Relaxed structures from a DFT study of these cases:
- Ru on Al's site in CuAl (C2/m)
- Ru on Cu's site in CuAl (C2/m)

They can include metastable forms and reference structures, such as a clean host or a free molecule. Learned potentials proposed many of the starting structures, and made any amorphous part.

A periodic cell (Al119Cu120Ru), relaxed in r2SCAN:
240
Lattice="-8.0556 -12.1939 -5.623 -8.0556 12.1939 -5.623 15.8991 0 -5.6252" pbc="T T T"
Cu -0.192 0 -16.851
Cu -2.408 0 -15.55
Al -0.153 0 -14.263
Al -2.179 -2.037 -14.046
Al -2.179 2.037 -14.046
Al 1.799 -2.034 -13.841
Al -4.205 0 -13.846
Al 1.799 2.034 -13.841
Cu 5.695 -8.124 -12.587
Cu -0.287 -6.101 -12.593
Cu 5.694 -4.066 -12.599
Cu -0.289 -2.037 -12.591
Cu -6.288 0 -12.592
Cu 5.697 0 -12.606
Cu -0.289 2.037 -12.591
Cu 5.694 4.066 -12.599
Cu -0.287 6.101 -12.593
Cu 5.695 8.124 -12.587
Cu 4.044 -6.089 -12.533
Cu -1.936 -4.069 -12.528
Cu -7.929 -2.034 -12.526
Cu 4.051 -2.032 -12.529
Cu -1.938 0 -12.531
Cu -7.929 2.034 -12.526
Cu 4.051 2.032 -12.529
Cu -1.936 4.069 -12.528
Cu 4.044 6.089 -12.533
Al 0.402 -8.135 -11.278
Al 6.386 -6.098 -11.274
Al 0.405 -4.067 -11.268
Al -5.586 -2.033 -11.274
Al 6.38 -2.037 -11.273
Al -11.569 0 -11.274
Al 0.406 0 -11.272
Al -5.586 2.033 -11.274
Al 6.38 2.037 -11.273
Al 0.405 4.067 -11.268
Al 6.386 6.098 -11.274
Al 0.402 8.135 -11.278
Al 6.425 -10.147 -11.232
Al 3.308 -8.126 -11.209
Al -2.68 -6.102 -11.227
Cu 1.855 -6.098 -11.246
Cu -4.134 -4.067 -11.247
Al 3.309 -4.064 -11.218
Cu 7.836 -4.072 -11.246
Cu -10.124 -2.035 -11.249
Al -2.682 -2.033 -11.22
Cu 1.856 -2.035 -11.246
Al -8.674 0 -11.222
Cu -4.134 0 -11.247
Al 3.301 0 -11.22
Cu -10.124 2.035 -11.249
Al -2.682 2.033 -11.22
Cu 1.856 2.035 -11.246
Cu -4.134 4.067 -11.247
Al 3.309 4.064 -11.218
Cu 7.836 4.072 -11.246
Al -2.68 6.102 -11.227
Cu 1.855 6.098 -11.246
Al 3.308 8.126 -11.209
Al 6.425 10.147 -11.232
Cu -0.34 -6.098 -9.961
Cu -6.331 -4.069 -9.967
Cu 5.652 -4.063 -9.958
Cu -12.319 -2.032 -9.965
Cu -0.339 -2.034 -9.969
Cu -6.329 0 -9.963
Cu 5.62 0 -9.98
Cu -12.319 2.032 -9.965
Cu -0.339 2.034 -9.969
Cu -6.331 4.069 -9.967
Cu 5.652 4.063 -9.958
Cu -0.34 6.098 -9.961
Cu 3.997 -10.191 -9.889
Cu -1.989 -8.129 -9.899
Cu 5.653 -8.123 -9.948
Cu 4.005 -6.1 -9.896
Cu -1.986 -4.07 -9.902
Cu -7.979 -2.037 -9.903
Cu 3.998 -2.035 -9.892
Cu -13.964 0 -9.888
Cu -1.98 0 -9.902
Cu -7.979 2.037 -9.903
Cu 3.998 2.035 -9.892
Cu -1.986 4.07 -9.902
Cu 4.005 6.1 -9.896
Cu -1.989 8.129 -9.899
Cu 5.653 8.123 -9.948
Cu 3.997 10.191 -9.889
Al -4.083 -8.135 -8.656
Al 7.903 -8.127 -8.651
Al -4.078 -4.065 -8.653
Al -10.067 -2.034 -8.653
Al 7.865 0 -8.692
Al -10.067 2.034 -8.653
Al -4.078 4.065 -8.653
Al -4.083 8.135 -8.656
Al 7.903 8.127 -8.651
Al 1.909 -10.163 -8.64
Al -10.065 -6.116 -8.643
Al 1.913 -6.092 -8.648
Al 7.936 -4.014 -8.644
Al 1.908 -2.034 -8.649
Al -4.063 0 -8.649
Al 1.908 2.034 -8.649
Al 7.936 4.014 -8.644
Al -10.065 6.116 -8.643
Al 1.913 6.092 -8.648
Al 1.909 10.163 -8.64
Al -0.1 -8.135 -8.444
Al -6.11 -6.108 -8.434
Al 5.898 -6.086 -8.438
Al -12.083 -4.068 -8.434
Al -0.113 -4.059 -8.428
Al -6.088 -2.037 -8.448
Al 5.89 -2.026 -8.434
Al -12.083 0 -8.434
Al -0.107 0 -8.432
Al -6.088 2.037 -8.448
Al 5.89 2.026 -8.434
Al -12.083 4.068 -8.434
Al -0.113 4.059 -8.428
Al -6.11 6.108 -8.434
Al 5.898 6.086 -8.438
Al -0.1 8.135 -8.444
Al -2.121 -10.16 -8.222
Al -8.148 -8.18 -8.227
Al 3.866 -8.129 -8.219
Al -2.125 -6.102 -8.223
Al 9.853 -6.078 -8.228
Al -8.115 -4.067 -8.22
Al 3.871 -4.059 -8.215
Al -2.122 -2.031 -8.231
Al 10.007 -1.79 -8.157
Al -8.115 0 -8.231
Al 3.867 0 -8.213
Al 10.007 1.79 -8.157
Al -2.122 2.031 -8.231
Al -8.115 4.067 -8.22
Al 3.871 4.059 -8.215
Al -2.125 6.102 -8.223
Al 9.853 6.078 -8.228
Al 3.866 8.129 -8.219
Al -8.148 8.18 -8.227
Al -2.121 10.16 -8.222
Cu -4.21 -10.159 -6.979
Cu 1.774 -8.124 -6.97
Cu -4.217 -6.094 -6.975
Cu 1.777 -4.065 -6.972
Cu -4.209 -2.003 -6.982
Cu 7.814 -2.019 -7.013
Cu 1.774 0 -6.971
Cu -4.209 2.003 -6.982
Cu 7.814 2.019 -7.013
Cu 1.777 4.065 -6.972
Cu -4.217 6.094 -6.975
Cu 1.774 8.124 -6.97
Cu -4.21 10.159 -6.979
Cu -5.864 -8.131 -6.913
Cu 0.127 -6.096 -6.91
Cu -5.866 -4.07 -6.923
Cu 6.131 -4.057 -6.914
Cu 0.133 -2.031 -6.901
Cu -5.86 0 -6.944
Cu 6.122 0 -6.902
Cu 13.807 0 -6.864
Cu 0.133 2.031 -6.901
Cu -5.866 4.07 -6.923
Cu 6.131 4.057 -6.914
Cu 0.127 6.096 -6.91
Cu -5.864 8.131 -6.913
Cu 12.181 -2.1 -6.824
Cu 12.181 2.1 -6.824
Al 11.356 0 -5.842
Al -3.522 -8.13 -5.653
Al -3.52 -4.068 -5.662
Cu -2.067 -2.04 -5.66
Al 8.466 0 -5.651
Cu -2.067 2.04 -5.66
Al -3.52 4.068 -5.662
Al -3.522 8.13 -5.653
Al -6.592 -10.157 -5.598
Cu -8.048 -8.122 -5.626
Al -0.617 -8.127 -5.603
Al -6.598 -6.095 -5.597
Cu -2.067 -6.096 -5.625
Al 2.468 -6.091 -5.644
Al -0.614 -4.059 -5.593
Cu 3.922 -4.06 -5.624
Al -6.637 -2.047 -5.639
Al 2.463 -2.031 -5.64
Al 5.381 -2.031 -5.608
Cu 9.911 -2.04 -5.588
Cu -8.076 0 -5.643
Al -0.622 0 -5.597
Cu 3.922 0 -5.624
Al -6.637 2.047 -5.639
Al 2.463 2.031 -5.64
Al 5.381 2.031 -5.608
Cu 9.911 2.04 -5.588
Al -0.614 4.059 -5.593
Cu 3.922 4.06 -5.624
Al -6.598 6.095 -5.597
Cu -2.067 6.096 -5.625
Al 2.468 6.091 -5.644
Cu -8.048 8.122 -5.626
Al -0.617 8.127 -5.603
Al -6.592 10.157 -5.598
Al -3.513 0 -5.406
Cu -4.337 -2.1 -4.425
Cu -5.964 0 -4.384
Cu -4.337 2.1 -4.425
Cu -5.906 -8.127 -4.272
Cu -4.257 -6.105 -4.338
Cu 0.075 -6.093 -4.279
Cu -5.907 -4.069 -4.284
Cu 1.713 -4.057 -4.335
Cu 7.71 -2.031 -4.347
Cu 1.722 0 -4.346
Cu 6.07 0 -4.277
Cu 7.71 2.031 -4.347
Cu -5.907 4.069 -4.284
Cu 1.713 4.057 -4.335
Cu -4.257 6.105 -4.338
Cu 0.075 6.093 -4.279
Cu -5.906 8.127 -4.272
Cu 0.029 -2.019 -4.235
Cu 0.029 2.019 -4.235
Al -2.163 -1.79 -3.092
Al -2.163 1.79 -3.092
Al 3.976 0 -3.035
Al -4.028 -4.044 -2.811
Al 1.954 -2.026 -2.814
Ru -4.028 0 -2.811
Al 7.95 0 -2.816
Al 1.954 2.026 -2.814
Al -4.028 4.044 -2.811
Al -0.021 0 -2.556
Cu 2.224 0 -1.268

A periodic cell (Al119Cu120Ru), relaxed in r2SCAN:
240
Lattice="-8.0556 -12.1939 -5.623 -8.0556 12.1939 -5.623 15.8991 0 -5.6252" pbc="T T T"
Cu -2.392 -0.038 -15.612
Al -0.149 0.014 -14.276
Al 3.817 -4.063 -14.056
Al -2.125 -2.032 -14.113
Al 3.817 -0.001 -14.056
Al -2.171 2.022 -14.065
Al -4.18 -0.009 -13.863
Al 1.798 -2.032 -13.846
Al 1.806 2.04 -13.839
Cu 5.698 -8.116 -12.586
Cu -0.288 -6.098 -12.601
Cu 5.701 -4.062 -12.597
Cu -0.29 -2.032 -12.596
Cu -6.275 0.003 -12.605
Cu 5.701 -0.003 -12.597
Cu -0.288 2.034 -12.601
Cu 5.698 4.052 -12.586
Cu -0.29 6.097 -12.597
Cu 4.037 6.104 -12.566
Cu 4.052 -6.093 -12.524
Cu -1.931 -4.063 -12.536
Cu -7.923 -2.032 -12.535
Cu 4.05 -2.032 -12.524
Cu -1.931 -0.001 -12.536
Cu -7.926 2.036 -12.532
Cu 4.052 2.028 -12.524
Cu -1.941 4.06 -12.535
Cu 5.664 8.035 -12.52
Al 6.488 10.162 -11.67
Al 6.405 -10.145 -11.253
Al 0.402 -8.129 -11.274
Al 6.396 -6.092 -11.266
Cu -4.129 -4.062 -11.267
Al 0.4 -4.065 -11.271
Al -5.581 -2.032 -11.282
Al 6.392 -2.032 -11.268
Al -11.584 0.002 -11.276
Cu -4.129 -0.003 -11.267
Al 0.4 0.001 -11.271
Al -5.583 2.033 -11.273
Al 6.396 2.027 -11.266
Al 0.402 4.064 -11.274
Cu 1.854 6.094 -11.251
Al 6.405 6.08 -11.253
Al 0.398 8.126 -11.272
Al 3.312 -8.133 -11.228
Cu 7.851 -8.119 -11.241
Al -2.683 -6.096 -11.227
Cu 1.855 -6.098 -11.24
Al 3.305 -4.064 -11.217
Cu 7.846 -4.065 -11.241
Cu -10.123 -2.032 -11.248
Al -2.671 -2.032 -11.246
Cu 1.853 -2.032 -11.246
Cu -16.094 0.016 -11.238
Al -8.675 0.002 -11.229
Al 3.305 0 -11.217
Cu 7.846 0.001 -11.241
Cu -10.127 2.031 -11.247
Al -2.683 2.031 -11.227
Cu 1.855 2.033 -11.24
Cu -4.137 4.066 -11.245
Al 3.312 4.068 -11.228
Cu 7.851 4.054 -11.241
Al -2.68 6.093 -11.222
Al 3.291 8.118 -11.228
Cu 5.648 -8.126 -9.956
Cu -0.343 -6.097 -9.968
Cu -6.336 -4.066 -9.982
Cu 5.645 -4.065 -9.96
Cu -12.318 -2.032 -9.964
Cu -0.334 -2.032 -9.951
Cu -6.336 0.002 -9.982
Cu 5.645 0 -9.96
Cu -12.313 2.034 -9.958
Cu -0.343 2.032 -9.968
Cu -6.335 4.065 -9.96
Cu 5.648 4.061 -9.956
Cu -0.342 6.09 -9.962
Cu 5.664 8.167 -9.989
Cu 4.005 -10.16 -9.904
Cu -1.989 -8.125 -9.895
Cu 3.996 -6.097 -9.889
Cu -1.989 -4.065 -9.898
Cu -7.981 -2.032 -9.904
Cu 4.001 -2.032 -9.891
Cu -13.956 0.002 -9.897
Cu -1.989 0.001 -9.898
Cu -7.978 2.029 -9.897
Cu 3.996 2.032 -9.889
Cu -1.989 4.061 -9.895
Cu 4.005 6.095 -9.904
Cu -1.981 8.126 -9.9
Cu 4.003 10.162 -9.893
Al 1.915 -10.166 -8.658
Al -4.086 -8.137 -8.655
Al -4.087 -4.067 -8.668
Al -4.087 0.002 -8.668
Al -4.086 4.072 -8.655
Al 1.915 6.101 -8.658
Al 7.906 8.116 -8.653
Al 1.914 10.162 -8.654
Al 7.909 -8.119 -8.646
Al -10.067 -6.097 -8.648
Al 1.904 -6.098 -8.639
Al 7.905 -4.057 -8.65
Al -10.067 -2.032 -8.648
Al 1.917 -2.032 -8.648
Al 7.905 -0.007 -8.65
Al -10.067 2.033 -8.648
Al 1.904 2.033 -8.639
Al 7.909 4.055 -8.646
Al -10.045 6.08 -8.634
Al -4.07 8.112 -8.649
Al -0.107 -12.191 -8.434
Al -0.106 -8.124 -8.435
Al -6.097 -6.094 -8.434
Al 5.885 -6.095 -8.434
Al -0.116 -4.073 -8.426
Al -6.103 -2.032 -8.448
Al 5.885 -2.032 -8.433
Al -0.116 0.009 -8.426
Al -6.097 2.029 -8.434
Al 5.885 2.03 -8.434
Al -12.079 4.066 -8.43
Al -0.106 4.059 -8.435
Al -6.14 6.107 -8.41
Al 5.884 6.108 -8.442
Al -0.107 8.127 -8.434
Al -2.123 -10.159 -8.218
Al -8.116 -8.121 -8.217
Al 3.863 -8.133 -8.216
Al -2.129 -6.1 -8.22
Al 9.866 -6.059 -8.218
Al -8.109 -4.063 -8.22
Al 3.861 -4.068 -8.212
Al -2.132 -2.032 -8.242
Al 9.887 -2.032 -8.205
Al -8.109 -0.001 -8.22
Al 3.861 0.003 -8.212
Al -2.129 2.036 -8.22
Al 9.866 1.994 -8.218
Al -8.116 4.056 -8.217
Al 3.863 4.069 -8.216
Al -2.123 6.094 -8.218
Al 9.861 6.089 -8.216
Al 3.876 8.138 -8.24
Al -2.123 10.162 -8.223
Cu -4.222 -10.158 -6.975
Cu 1.773 -8.127 -6.97
Cu -4.219 -6.098 -6.971
Cu 1.766 -4.065 -6.954
Cu -4.22 -2.032 -7.016
Cu 7.764 -2.032 -6.978
Cu 1.766 0 -6.954
Cu -4.219 2.034 -6.971
Cu 7.766 2.032 -6.974
Cu 1.773 4.062 -6.97
Cu -4.222 6.093 -6.975
Cu 1.78 8.126 -6.982
Cu -4.205 10.162 -6.97
Cu -5.862 -8.126 -6.908
Cu 0.122 -6.09 -6.892
Cu -5.858 -4.061 -6.9
Cu 6.113 -4.065 -6.907
Cu 0.127 -2.032 -6.945
Cu -5.858 -0.004 -6.9
Cu 6.113 0.001 -6.907
Cu 13.719 0.095 -6.897
Cu 0.122 2.026 -6.892
Cu 12.093 2.025 -6.943
Cu -5.862 4.061 -6.908
Cu 6.114 4.07 -6.912
Cu 0.129 6.094 -6.909
Cu -5.886 8.136 -6.938
Cu 12.078 -2.032 -6.812
Al -3.503 -4.057 -5.672
Cu -2.062 -2.032 -5.7
Al -3.503 -0.008 -5.672
Al -3.529 8.128 -5.653
Al -6.59 -10.157 -5.586
Al -3.526 -8.124 -5.638
Al -0.62 -8.13 -5.597
Al -6.59 -6.088 -5.584
Cu -2.072 -6.101 -5.624
Al 2.468 -6.097 -5.631
Cu 3.924 -4.068 -5.619
Al -6.618 -2.032 -5.597
Al 2.477 -2.032 -5.647
Al 5.374 -2.032 -5.597
Cu 9.9 -2.032 -5.618
Cu 3.924 0.003 -5.619
Al 8.453 0.003 -5.649
Al 11.347 0.011 -5.605
Al -6.59 2.023 -5.584
Cu -2.072 2.036 -5.624
Al 2.468 2.032 -5.631
Al 5.376 2.036 -5.599
Cu 9.909 2.036 -5.628
Al -3.526 4.059 -5.638
Al -0.62 4.066 -5.597
Cu 3.919 4.064 -5.622
Al -6.59 6.093 -5.586
Cu -2.072 6.098 -5.624
Al 2.473 6.097 -5.65
Cu -8.039 8.113 -5.615
Al -0.62 8.128 -5.606
Al -6.596 10.162 -5.605
Al -0.651 -4.052 -5.543
Al -0.651 -0.013 -5.543
Cu -4.34 -2.032 -4.463
Cu 0.187 -2.032 -4.388
Cu -5.9 -8.119 -4.272
Cu -4.243 -6.073 -4.309
Cu 0.074 -6.092 -4.276
Cu 1.735 -4.086 -4.306
Cu 7.715 -2.032 -4.342
Cu 1.735 0.021 -4.306
Cu 6.074 0.003 -4.277
Cu -4.243 2.009 -4.309
Cu 0.074 2.028 -4.276
Cu 7.714 2.039 -4.339
Cu -5.9 4.055 -4.272
Cu 1.72 4.065 -4.337
Cu -4.258 6.096 -4.335
Cu 0.078 6.1 -4.274
Cu -5.9 8.127 -4.274
Cu -5.889 -4.067 -4.248
Cu -5.889 0.002 -4.248
Ru -2.016 -2.032 -3.033
Al 3.986 0.017 -3.026
Al -1.989 2.049 -3.011
Al -3.854 -3.911 -2.899
Al -3.854 -0.154 -2.899
Al 2.002 -2.032 -2.832
Al 1.916 2.022 -2.787
Al -4.023 4.063 -2.807
Al -0.182 -3.857 -2.626
Al -0.182 -0.208 -2.626
Cu 2.169 -0.006 -1.315

A periodic cell (Al119Cu120Ru), relaxed in r2SCAN:
240
Lattice="-8.0556 -12.1939 -5.623 -8.0556 12.1939 -5.623 15.8991 0 -5.6252" pbc="T T T"
Cu -2.44 0.081 -15.602
Al -2.022 -2.032 -14.307
Al -0.15 0.005 -14.328
Al -2.173 2.045 -14.07
Al 1.792 -2.032 -13.852
Al 1.803 2.036 -13.852
Al -4.182 -0.024 -13.847
Cu 5.698 -8.108 -12.6
Cu -1.93 -4.054 -12.589
Cu 5.701 -4.057 -12.604
Cu -0.31 -2.032 -12.611
Cu -6.278 0.001 -12.602
Cu -1.93 -0.011 -12.589
Cu 5.701 -0.007 -12.604
Cu -0.292 2.036 -12.604
Cu 5.698 4.043 -12.6
Cu -0.295 6.097 -12.598
Cu 5.679 8.09 -12.567
Cu 4.055 -6.091 -12.531
Cu -7.922 -2.032 -12.53
Cu 4.053 -2.032 -12.53
Cu -7.928 2.037 -12.53
Cu 4.055 2.026 -12.531
Cu -1.944 4.068 -12.537
Cu 4.039 6.081 -12.526
Al 6.379 -10.107 -11.273
Al 0.396 -8.126 -11.273
Cu 1.849 -6.089 -11.258
Al 6.394 -6.083 -11.27
Cu -4.124 -4.059 -11.263
Al 0.39 -4.061 -11.282
Al -5.577 -2.032 -11.284
Al -2.663 -2.032 -11.288
Cu 1.85 -2.032 -11.257
Al 6.395 -2.032 -11.269
Al -11.569 0.005 -11.271
Cu -4.124 -0.006 -11.263
Al 0.39 -0.004 -11.282
Al -5.58 2.03 -11.28
Cu 1.849 2.024 -11.258
Al 6.394 2.018 -11.27
Al 0.396 4.062 -11.273
Al 6.379 6.043 -11.273
Al 0.393 8.128 -11.27
Al 3.299 -8.118 -11.224
Al -2.675 -6.089 -11.24
Al 3.303 -4.06 -11.225
Cu -10.122 -2.032 -11.243
Al -8.667 0 -11.224
Al 3.303 -0.005 -11.225
Cu -10.116 2.034 -11.247
Al -2.675 2.024 -11.24
Cu -4.135 4.066 -11.247
Al 3.299 4.054 -11.224
Al -2.686 6.099 -11.215
Cu 1.844 6.093 -11.245
Al 3.31 8.125 -11.22
Ru 6.461 10.162 -11.212
Cu 5.641 -8.099 -9.957
Cu -0.341 -6.092 -9.964
Cu -6.321 -4.061 -9.969
Cu 5.643 -4.057 -9.968
Cu -12.351 -2.032 -9.992
Cu -0.344 -2.032 -9.981
Cu -6.321 -0.004 -9.969
Cu 5.643 -0.007 -9.968
Cu -12.3 2.041 -9.957
Cu -0.341 2.028 -9.964
Cu 5.641 4.034 -9.957
Cu -6.326 4.062 -9.959
Cu -0.346 6.093 -9.962
Cu 5.615 8.048 -9.979
Cu 3.985 -10.139 -9.898
Cu -1.987 -8.119 -9.904
Cu 3.992 -6.085 -9.895
Cu -1.983 -4.056 -9.92
Cu -7.974 -2.032 -9.897
Cu 3.991 -2.032 -9.89
Cu -13.941 -0.001 -9.911
Cu -1.983 -0.008 -9.92
Cu -7.97 2.032 -9.9
Cu 3.992 2.02 -9.895
Cu -1.987 4.055 -9.904
Cu 3.985 6.074 -9.898
Cu -1.995 8.129 -9.889
Cu 3.99 10.162 -9.919
Al -4.074 -8.128 -8.652
Al 7.901 -8.122 -8.653
Al 1.903 -6.087 -8.651
Al -4.068 -4.061 -8.658
Al -10.069 -2.032 -8.658
Al -4.068 -0.004 -8.658
Al 1.903 2.022 -8.651
Al -4.074 4.064 -8.652
Al 7.901 4.057 -8.653
Al 7.905 8.124 -8.705
Al 1.914 10.162 -8.662
Al 1.909 -10.166 -8.647
Al -10.058 -6.088 -8.649
Al 7.896 -4.061 -8.649
Al 1.898 -2.032 -8.647
Al 7.896 -0.004 -8.649
Al -10.058 2.023 -8.649
Al -10.064 6.109 -8.634
Al 1.909 6.102 -8.647
Al -4.081 8.13 -8.638
Al -0.105 -8.128 -8.437
Al -6.088 -6.092 -8.439
Al 5.875 -6.083 -8.431
Al -12.081 -4.061 -8.436
Al -0.113 -4.056 -8.433
Al -6.086 -2.032 -8.437
Al 5.878 -2.032 -8.432
Al -12.081 -0.004 -8.436
Al -0.113 -0.009 -8.433
Al -6.088 2.027 -8.439
Al 5.875 2.019 -8.431
Al -12.078 4.067 -8.435
Al -0.105 4.063 -8.437
Al -6.098 6.101 -8.42
Al 5.882 6.084 -8.447
Al -0.104 8.13 -8.438
Al -2.122 -10.16 -8.218
Al -8.112 -8.127 -8.219
Al 3.855 -8.127 -8.221
Al -2.122 -6.093 -8.222
Al 9.854 -6.093 -8.22
Al -8.103 -4.06 -8.222
Al 3.86 -4.059 -8.213
Al -2.118 -2.032 -8.22
Al 9.862 -2.032 -8.206
Al -8.103 -0.005 -8.222
Al 3.86 -0.006 -8.213
Al -2.122 2.028 -8.222
Al 9.854 2.029 -8.22
Al -8.112 4.062 -8.219
Al 3.855 4.063 -8.221
Al -2.122 6.096 -8.218
Al 9.859 6.094 -8.229
Al -8.112 8.148 -8.159
Al 3.873 8.153 -8.224
Al -2.122 10.162 -8.212
Cu -4.206 -10.152 -6.971
Cu 1.77 -8.122 -6.967
Cu -4.208 -6.09 -6.978
Cu 1.767 -4.06 -6.963
Cu -4.203 -2.032 -6.967
Cu 7.761 -2.032 -6.976
Cu 1.767 -0.005 -6.963
Cu -4.208 2.026 -6.978
Cu 7.761 2.032 -6.975
Cu 1.77 4.058 -6.967
Cu -4.206 6.087 -6.971
Cu 7.764 6.094 -6.981
Cu 1.778 8.128 -6.979
Cu -4.213 10.162 -6.961
Cu -5.859 -8.121 -6.912
Cu 0.125 -6.092 -6.906
Cu -5.854 -4.06 -6.912
Cu 6.111 -4.063 -6.9
Cu 0.12 -2.032 -6.885
Cu 12.09 -2.032 -6.879
Cu -5.854 -0.004 -6.912
Cu 6.111 -0.002 -6.9
Cu 13.735 0.04 -6.944
Cu 0.125 2.027 -6.906
Cu 12.095 2.048 -6.903
Cu -5.859 4.057 -6.912
Cu 6.112 4.061 -6.914
Cu 0.128 6.093 -6.907
Cu -5.844 8.142 -6.88
Al -3.513 -8.124 -5.653
Al -3.513 4.059 -5.653
Al 2.476 6.1 -5.657
Cu -8.049 -12.068 -5.617
Al -6.578 -10.14 -5.591
Cu -8.05 -8.104 -5.622
Al -0.611 -8.125 -5.597
Al -6.595 -6.086 -5.601
Cu -2.067 -6.095 -5.615
Al 2.46 -6.092 -5.636
Cu -8.049 -4.056 -5.622
Al -3.522 -4.062 -5.637
Al -0.623 -4.063 -5.583
Cu 3.913 -4.063 -5.613
Al -6.585 -2.032 -5.593
Cu -2.07 -2.032 -5.58
Al 2.457 -2.032 -5.626
Al 5.365 -2.032 -5.591
Cu 9.889 -2.032 -5.62
Cu -8.049 -0.009 -5.622
Al -3.522 -0.003 -5.637
Al -0.623 -0.002 -5.583
Cu 3.913 -0.002 -5.613
Al 8.449 0.002 -5.647
Al 11.365 0.004 -5.597
Al -6.595 2.021 -5.601
Cu -2.067 2.03 -5.615
Al 2.46 2.027 -5.636
Al 5.37 2.03 -5.592
Cu 9.899 2.037 -5.622
Cu -8.05 4.039 -5.622
Al -0.611 4.06 -5.597
Cu 3.92 4.063 -5.624
Al -6.578 6.075 -5.591
Cu -2.06 6.095 -5.624
Cu -8.049 8.003 -5.617
Al -3.514 8.124 -5.648
Al -0.612 8.13 -5.601
Al -6.847 10.162 -5.567
Cu -5.906 -8.121 -4.27
Cu -4.266 -6.099 -4.343
Cu 0.079 -6.096 -4.265
Cu -5.905 -4.061 -4.265
Cu 1.711 -4.061 -4.314
Cu -4.236 -2.032 -4.298
Cu 0.067 -2.032 -4.253
Cu 7.706 -2.032 -4.34
Cu -5.905 -0.003 -4.265
Cu 1.711 -0.003 -4.314
Cu 6.061 0 -4.266
Cu -4.266 2.034 -4.343
Cu 0.079 2.031 -4.265
Cu 7.709 2.036 -4.339
Cu -5.906 4.057 -4.27
Cu 1.73 4.067 -4.336
Cu -4.245 6.088 -4.334
Cu 0.086 6.097 -4.277
Cu -5.885 8.131 -4.288
Al 3.975 -0.001 -3.015
Al -2.008 2.021 -3.011
Al -1.954 -2.032 -2.862
Al -4.019 -4.069 -2.806
Al 1.953 -2.032 -2.784
Al -4.019 0.005 -2.806
Al 7.952 0 -2.815
Al 1.957 2.028 -2.797
Al -4.023 4.062 -2.812
Al -0.056 -0.019 -2.536
Cu 2.211 -0.013 -1.257
